Relaxed crystal structures

K2Cu2GeS4 (P2/c), relaxed in HSE06:
{"group": "P2/c", "cell": {"a": 7.119, "b": 5.423, "c": 11.154, "beta": 112.82}, "sites": [["K", "2a", 0, 0, 0], ["K", "2e", 0, 0.4753, 0.25], ["Cu", "4g", 0.5008, 0.2481, 0.0296], ["Ge", "2f", 0.5, 0.7484, 0.25], ["S", "4g", 0.2968, 0.0349, 0.8202], ["S", "4g", 0.2979, 0.4694, 0.5793]]}

K2Cu2GeS4 (C222), relaxed in HSE06:
{"group": "C222", "cell": {"a": 5.708, "b": 13.175, "c": 5.229}, "sites": [["Ge", "2a", 0, 0, 0], ["Cu", "2b", 0.5, 0, 0], ["Cu", "2c", 0.5, 0, 0.5], ["K", "4k", 0.25, 0.25, 0.7467], ["S", "8l", 0.2313, 0.1007, 0.2361]]}

K2Cu2GeS4 (C222), relaxed in HSE06:
{"group": "C222", "cell": {"a": 5.815, "b": 12.687, "c": 5.759}, "sites": [["Ge", "2a", 0, 0, 0], ["Cu", "2b", 0.5, 0, 0], ["Cu", "2d", 0, 0, 0.5], ["K", "4k", 0.25, 0.25, 0.7525], ["S", "8l", 0.2239, 0.0989, 0.2243]]}

K2Cu2GeS4 (I222), relaxed in HSE06:
{"group": "I222", "cell": {"a": 5.824, "b": 12.932, "c": 10.842}, "sites": [["Cu", "2a", 0, 0, 0], ["Cu", "2d", 0, 0.5, 0], ["Ge", "4i", 0, 0, 0.2784], ["Cu", "4j", 0, 0.5, 0.7464], ["K", "8k", 0.7365, 0.2384, 0.1234], ["S", "8k", 0.211, 0.0974, 0.1505], ["S", "8k", 0.7564, 0.103, 0.3781]]}

K2Ag2GeS4 (I222), relaxed in HSE06:
{"group": "I222", "cell": {"a": 6.317, "b": 12.993, "c": 11.385}, "sites": [["Ag", "2a", 0, 0, 0], ["Ag", "2d", 0, 0.5, 0], ["Ge", "4i", 0, 0, 0.2841], ["Ag", "4j", 0, 0.5, 0.7216], ["K", "8k", 0.7394, 0.2422, 0.1223], ["S", "8k", 0.1877, 0.1044, 0.1645], ["S", "8k", 0.7778, 0.1058, 0.3745]]}

K2Li2GeS4 (C222), relaxed in HSE06:
{"group": "C222", "cell": {"a": 5.662, "b": 13.145, "c": 5.516}, "sites": [["Ge", "2a", 0, 0, 0], ["Li", "2b", 0.5, 0, 0], ["Li", "2c", 0.5, 0, 0.5], ["K", "4k", 0.25, 0.25, 0.7512], ["S", "8l", 0.2309, 0.1005, 0.2235]]}

K2Li2GeS4 (P2/c), relaxed in HSE06:
{"group": "P2/c", "cell": {"a": 7.142, "b": 5.839, "c": 10.779, "beta": 112.13}, "sites": [["K", "2a", 0, 0, 0], ["K", "2e", 0, 0.4912, 0.25], ["Li", "4g", 0.4987, 0.2501, 0.0308], ["Ge", "2f", 0.5, 0.752, 0.25], ["S", "4g", 0.2977, 0.0435, 0.821], ["S", "4g", 0.2974, 0.4535, 0.5783]]}

K2Li2GeS4 (C222), relaxed in HSE06:
{"group": "C222", "cell": {"a": 5.884, "b": 12.848, "c": 5.845}, "sites": [["Ge", "2a", 0, 0, 0], ["Li", "2b", 0.5, 0, 0], ["Li", "2d", 0, 0, 0.5], ["K", "4k", 0.25, 0.25, 0.7584], ["S", "8l", 0.2177, 0.0994, 0.2188]]}

K2Cu2GeS4 (P1), relaxed in HSE06:
{"group": "P1", "cell": {"a": 7.576, "b": 8.079, "c": 7.153, "alpha": 106.87, "beta": 74.39, "gamma": 90.35}, "sites": [["Ge", "1a", 0, 0.02, 0], ["Ge", "1a", 0.4973, 0.4528, 0.0065], ["Cu", "1a", 0.2424, 0.7406, 0.0233], ["Cu", "1a", 0.7532, 0.7347, 0.0237], ["Cu", "1a", 0.4874, 0.0547, 0.0489], ["Cu", "1a", 0.9849, 0.4424, 0.0523], ["S", "1a", 0.1828, 0.0421, 0.2082], ["S", "1a", 0.7114, 0.0394, 0.2064], ["S", "1a", 0.05, 0.1833, 0.7977], ["S", "1a", 0.0501, 0.7409, 0.8082], ["S", "1a", 0.6813, 0.5352, 0.2152], ["S", "1a", 0.2084, 0.5362, 0.2131], ["S", "1a", 0.5475, 0.6368, 0.8189], ["S", "1a", 0.5485, 0.1877, 0.7992], ["K", "1a", 0.8702, 0.3554, 0.5215], ["K", "1a", 0.8706, 0.8689, 0.5068], ["K", "1a", 0.365, 0.3676, 0.5238], ["K", "1a", 0.3735, 0.8709, 0.4979]]}
